Relaxed structures: FrRbMnF5

In FrRbMnF5, one F atom in 20 (5-fold site) was replaced by O or Cl. All runs used one cell of 32 atoms, in which the atoms and the lattice relaxed.

O substituting for F (5-fold site) in FrRbMnF5 (Pmmm), 1 in 20, spin-polarized, relaxed in HSE06:
32
Lattice="8.3248 0 0 0 6.2004 -6.7933 0 6.0779 6.6814" pbc="T T T"
F 2.081 4.834 -4.7
F 6.244 4.869 -4.714
O 2.081 7.414 -4.689
F 6.244 7.476 -4.717
Mn 2.081 6.238 -3.495
F 0.188 6.15 -3.407
F 3.974 6.15 -3.407
Mn 6.244 6.171 -3.425
Rb 0.058 3.094 -3.348
Rb 4.105 3.094 -3.348
F 2.081 4.838 -2.086
F 6.244 4.866 -2.131
F 2.081 7.476 -2.118
F 6.244 7.473 -2.135
Fr 0.036 6.123 -0.053
Fr 4.126 6.123 -0.053
Fr 0.035 0.01 -0.008
Fr 4.127 0.01 -0.008
F 2.081 4.806 1.987
F 6.244 4.799 1.986
F 2.081 7.448 2.005
F 6.244 7.444 2.006
Rb 0.053 3.057 3.298
Rb 4.109 3.057 3.298
F 0.005 6.115 3.306
Mn 2.081 6.114 3.307
F 4.158 6.115 3.306
Mn 6.244 6.115 3.306
F 2.081 4.78 4.61
F 6.244 4.784 4.606
F 2.081 7.424 4.627
F 6.244 7.431 4.626

O substituting for F (5-fold site) in FrRbMnF5 (Pmmm), 1 in 20, spin-polarized, relaxed in r2SCAN:
32
Lattice="8.2872 0 0 0 6.071 -6.7074 0 5.9787 6.6221" pbc="T T T"
F 2.072 4.706 -4.658
F 6.215 4.741 -4.666
F 6.215 7.357 -4.669
O 2.072 7.304 -4.643
F 0.174 6.029 -3.356
F 3.969 6.029 -3.356
Mn 6.215 6.049 -3.375
Mn 2.072 6.114 -3.446
Rb 0.049 3.028 -3.313
Rb 4.095 3.028 -3.313
F 6.215 4.739 -2.08
F 2.072 7.354 -2.06
F 6.215 7.354 -2.082
F 2.072 4.718 -2.046
Fr 0.029 0.012 -0.008
Fr 4.114 0.012 -0.008
Fr 0.031 6.008 -0.039
Fr 4.113 6.008 -0.039
F 2.072 4.694 1.967
F 6.215 4.684 1.964
F 2.072 7.343 1.978
F 6.215 7.339 1.979
Rb 0.046 3.006 3.277
Rb 4.098 3.006 3.277
F 0.004 6.009 3.283
Mn 2.072 6.008 3.285
F 4.14 6.009 3.283
Mn 6.215 6.008 3.284
F 2.072 4.673 4.592
F 6.215 4.675 4.586
F 2.072 7.322 4.603
F 6.215 7.331 4.603

Cl substituting for F (5-fold site) in FrRbMnF5 (Pmmm), 1 in 20, spin-polarized, relaxed in HSE06:
32
Lattice="8.4889 0 0 0 5.9786 -6.5937 0 6.3307 6.9174" pbc="T T T"
F 2.122 4.737 -4.484
F 6.367 4.698 -4.476
F 6.367 7.334 -4.524
Rb 0.011 2.981 -3.191
Rb 4.234 2.981 -3.191
F 0.022 6.049 -3.192
F 4.222 6.049 -3.192
Mn 2.122 6.06 -3.212
Mn 6.367 6.054 -3.198
F 2.122 4.751 -1.863
F 6.367 4.769 -1.864
F 2.122 7.393 -1.948
F 6.367 7.402 -1.906
Fr 0.011 6.135 0.172
Fr 4.233 6.135 0.172
Fr 4.309 12.091 0.266
Fr 8.424 12.091 0.266
Cl 2.122 1.731 1.681
F 2.122 4.995 2.206
F 6.367 4.952 2.194
F 6.367 7.589 2.228
F 2.122 7.616 2.273
Rb 4.319 3.217 3.513
Rb 8.415 3.217 3.513
F 4.252 6.25 3.548
F 8.481 6.25 3.548
Mn 2.122 6.264 3.546
Mn 6.367 6.264 3.516
F 2.122 4.905 4.824
F 6.367 4.912 4.803
F 2.122 7.541 4.887
F 6.367 7.556 4.855

Cl substituting for F (5-fold site) in FrRbMnF5 (Pmmm), 1 in 20, spin-polarized, relaxed in PBEsol:
32
Lattice="8.4414 0 0 0 5.8784 -6.4445 0 6.1798 6.7203" pbc="T T T"
F 6.331 7.224 -4.451
F 2.11 4.628 -4.432
F 6.331 4.586 -4.415
Rb 0.015 2.935 -3.154
Rb 4.206 2.935 -3.154
F 0.017 5.928 -3.124
Mn 2.11 5.946 -3.148
F 4.204 5.928 -3.124
Mn 6.331 5.936 -3.133
Rb 4.305 9.019 -3.001
Rb 8.357 9.019 -3.001
F 2.11 7.261 -1.859
F 2.11 4.62 -1.82
F 6.331 4.642 -1.809
F 6.331 7.278 -1.837
Fr 0.017 5.997 0.146
Fr 4.204 5.997 0.146
Fr 4.291 11.89 0.217
Fr 8.371 11.89 0.217
Cl 2.11 1.712 1.649
F 2.11 4.848 2.106
F 6.331 4.799 2.095
F 6.331 7.438 2.103
F 2.11 7.47 2.15
Mn 2.11 6.129 3.434
F 4.227 6.112 3.435
Mn 6.331 6.124 3.399
F 8.435 6.112 3.435
F 2.11 4.78 4.719
F 6.331 4.779 4.696
F 6.331 7.428 4.724
F 2.11 7.418 4.762

Cl substituting for F (5-fold site) in FrRbMnF5 (Pmmm), 1 in 20, spin-polarized, relaxed in r2SCAN:
32
Lattice="8.448 0 0 0 5.8446 -6.4962 0 6.233 6.8552" pbc="T T T"
F 6.336 7.206 -4.468
F 2.112 4.613 -4.429
F 6.336 4.557 -4.407
Mn 2.112 5.945 -3.161
Rb 0.019 2.92 -3.141
Rb 4.205 2.92 -3.141
F 0.024 5.927 -3.136
F 4.2 5.927 -3.136
Mn 6.336 5.926 -3.139
Rb 4.304 9.014 -3.002
Rb 8.368 9.014 -3.002
F 2.112 7.273 -1.888
F 2.112 4.622 -1.812
F 6.336 4.638 -1.804
F 6.336 7.278 -1.847
Fr 0.018 6.01 0.186
Fr 4.206 6.01 0.186
Fr 4.291 11.856 0.298
Fr 8.381 11.856 0.298
Cl 2.112 1.753 1.637
F 6.336 4.837 2.173
F 2.112 4.881 2.193
F 6.336 7.486 2.197
F 2.112 7.516 2.253
F 4.231 6.148 3.522
F 8.441 6.148 3.522
Mn 2.112 6.158 3.528
Mn 6.336 6.162 3.487
F 2.112 4.791 4.802
F 6.336 4.805 4.775
F 6.336 7.459 4.827
F 2.112 7.434 4.875
